Relaxed structures: Pnma PtSi(011) on P4/mmm NbRu(110)

2 cells of PtSi(011) on 5 of NbRu(110), with [100] along [1-11]; the film is strained by −1.5% and −4.9% in the plane and +3.8% along its normal. The learned potential PET-MAD placed the film on the substrate, for up to three pairs of terminations. DFT then relaxed up to 6 Å on each side of the interface, with the rest of the substrate held and the rest of the film rigid, and the same atoms of each slab alone.

The interface (30 Nb, 32 Pt, 30 Ru and 32 Si atoms), relaxed in r2SCAN+rVV10:
124
Lattice="3.3987 4.2973 0 -10.1961 8.5946 0 0 0 38.4" pbc="T T F"
Nb -0.088 2.149 7.111
Nb -6.885 6.446 7.111
Nb -3.486 6.446 7.111
Nb -0.088 6.446 7.111
Nb -6.885 10.743 7.111
Ru -5.004 4.287 7.295
Ru -1.605 4.287 7.295
Ru 1.794 4.287 7.295
Ru -8.402 8.584 7.295
Ru -5.004 8.584 7.295
Ru -1.727 2.143 9.335
Ru 1.672 2.143 9.335
Nb -3.377 4.295 9.273
Nb 0.021 4.295 9.273
Ru -5.126 6.44 9.335
Ru -1.727 6.44 9.335
Nb -10.175 8.592 9.273
Nb -6.776 8.592 9.273
Nb -3.377 8.592 9.273
Ru -5.126 10.737 9.335
Nb -0.009 2.148 11.483
Ru -5.085 4.295 11.49
Ru -1.687 4.295 11.49
Ru 1.712 4.295 11.49
Nb -6.807 6.445 11.483
Nb -3.408 6.445 11.483
Nb -0.009 6.445 11.483
Ru -8.484 8.593 11.49
Ru -5.085 8.593 11.49
Nb -6.807 10.742 11.483
Ru 1.422 2.134 13.629
Ru -1.692 2.176 13.64
Ru -5.293 6.413 13.557
Ru -4.912 10.74 13.588
Nb 0 4.332 13.714
Nb -3.348 4.536 13.682
Ru -1.428 6.486 13.681
Nb -3.398 8.34 13.681
Nb -6.775 8.795 13.66
Nb -6.848 12.725 13.695
Nb -6.765 6.415 15.726
Ru -5.1 8.512 15.727
Nb -0.037 1.97 15.845
Nb 0.089 6.81 15.841
Ru -8.302 8.539 15.769
Nb -6.824 10.805 15.753
Ru 1.488 4.313 15.879
Ru -1.391 4.375 15.902
Nb -3.428 6.22 15.869
Ru -1.945 8.578 15.899
Ru -4.971 10.524 17.628
Nb -6.837 12.433 17.815
Ru -1.682 2.206 17.913
Ru -5.408 6.495 17.881
Ru -1.37 6.457 17.874
Ru 1.344 1.99 17.951
Nb -3.604 8.261 18.108
Nb -6.876 8.806 18.105
Nb 0.092 4.298 18.279
Nb -3.232 4.731 18.285
Si -0.336 1.275 19.683
Si -0.012 6.692 19.739
Si -5.103 11.227 19.792
Si -5.421 5.423 19.901
Pt -2.187 7.402 20.54
Pt -6.31 7.517 20.648
Pt -7.323 11.825 20.602
Pt -1.341 3.19 20.672
Pt -8.489 9.255 20.888
Pt -4.216 9.313 21.059
Pt -3.469 4.923 21.163
Pt 0.786 4.967 21.169
Si -6.393 9.845 21.844
Si 0.754 2.666 21.861
Si -4.288 7.04 21.901
Si -1.335 5.529 21.952
Si -1.382 8.015 22.836
Si -6.439 12.396 22.789
Si -1.73 2.263 22.9
Si -6.807 6.568 22.86
Pt -2.641 4.288 23.833
Pt 1.643 4.297 23.808
Pt -7.724 8.605 23.767
Pt -3.466 8.602 23.808
Pt 0.333 1.831 24.185
Pt -4.774 6.137 24.223
Pt -0.527 6.099 24.242
Pt -5.617 10.42 24.199
Si -0.57 3.855 25.124
Si -5.678 8.177 25.108
Si -7.727 10.953 25.125
Si -2.638 6.671 25.15
Si 2.39 4.914 26.035
Si -2.708 9.211 26.035
Si -3.058 3.441 26.052
Si -8.156 7.739 26.052
Pt -3.971 5.486 26.963
Pt 0.279 5.484 26.973
Pt -9.069 9.783 26.963
Pt -4.819 9.781 26.973
Pt -1.036 3.001 27.389
Pt -6.134 7.298 27.389
Pt -1.853 7.311 27.396
Pt -6.951 11.608 27.396
Si 1.105 3.511 28.304
Si -1.905 5.063 28.283
Si -3.993 7.808 28.304
Si -7.003 9.36 28.283
Si -4.414 4.575 29.288
Si 1.071 6.102 29.297
Si -9.512 8.872 29.288
Si -4.027 10.399 29.297
Pt -0.158 2.346 30.134
Pt -5.256 6.643 30.134
Pt -1.075 6.586 30.152
Pt -6.173 10.883 30.152
Pt -2.328 4.095 30.423
Pt -7.426 8.392 30.423
Pt 1.943 4.123 30.458
Pt -3.155 8.42 30.458
Si -0.172 4.7 31.331
Si -3.267 6.108 31.317
Si -5.27 8.997 31.331
Si -8.365 10.405 31.317

The strained slab of Pnma PtSi(011) alone (32 Pt and 32 Si atoms), relaxed in r2SCAN+rVV10:
64
Lattice="3.3987 4.2973 0 -10.1961 8.5946 0 0 0 25.6" pbc="T T F"
Si -0.481 1.266 7.003
Si -5.579 5.564 7.003
Si -0.153 7.023 6.992
Si -5.251 11.32 6.992
Pt -1.418 3.279 8.003
Pt -6.516 7.576 8.003
Pt -2.266 7.582 7.968
Pt -7.364 11.879 7.968
Pt -3.546 5.029 8.23
Pt 0.762 5.086 8.221
Pt -8.644 9.326 8.23
Pt -4.337 9.383 8.221
Si 0.69 2.797 9.055
Si -1.383 5.578 9.052
Si -4.408 7.094 9.055
Si -6.481 9.876 9.052
Si -1.822 2.278 10.097
Si -6.92 6.575 10.097
Si -1.388 8.185 10.073
Si -6.487 12.482 10.073
Pt 1.569 4.345 11.027
Pt -2.668 4.351 11.038
Pt -7.767 8.648 11.038
Pt -3.529 8.643 11.027
Pt 0.276 1.876 11.399
Pt -4.822 6.173 11.399
Pt -0.571 6.16 11.394
Pt -5.669 10.457 11.394
Si -0.617 3.915 12.318
Si -2.685 6.695 12.328
Si -5.715 8.212 12.318
Si -7.783 10.992 12.328
Si 2.344 4.953 13.241
Si -2.754 9.25 13.241
Si -3.104 3.48 13.258
Si -8.202 7.777 13.258
Pt -4.018 5.524 14.17
Pt 0.233 5.523 14.18
Pt -9.116 9.822 14.17
Pt -4.865 9.82 14.18
Pt -1.083 3.04 14.596
Pt -6.181 7.337 14.596
Pt -1.9 7.35 14.602
Pt -6.998 11.647 14.602
Si 1.058 3.55 15.51
Si -1.952 5.102 15.489
Si -4.04 7.847 15.51
Si -7.05 9.399 15.489
Si -4.461 4.614 16.494
Si 1.024 6.14 16.503
Si -9.559 8.911 16.494
Si -4.074 10.438 16.503
Pt -0.205 2.385 17.341
Pt -5.303 6.682 17.341
Pt -1.122 6.625 17.359
Pt -6.22 10.922 17.359
Pt -2.375 4.133 17.629
Pt -7.473 8.431 17.629
Pt 1.896 4.162 17.665
Pt -3.202 8.459 17.665
Si -0.218 4.739 18.537
Si -3.313 6.146 18.524
Si -5.316 9.036 18.537
Si -8.412 10.444 18.524
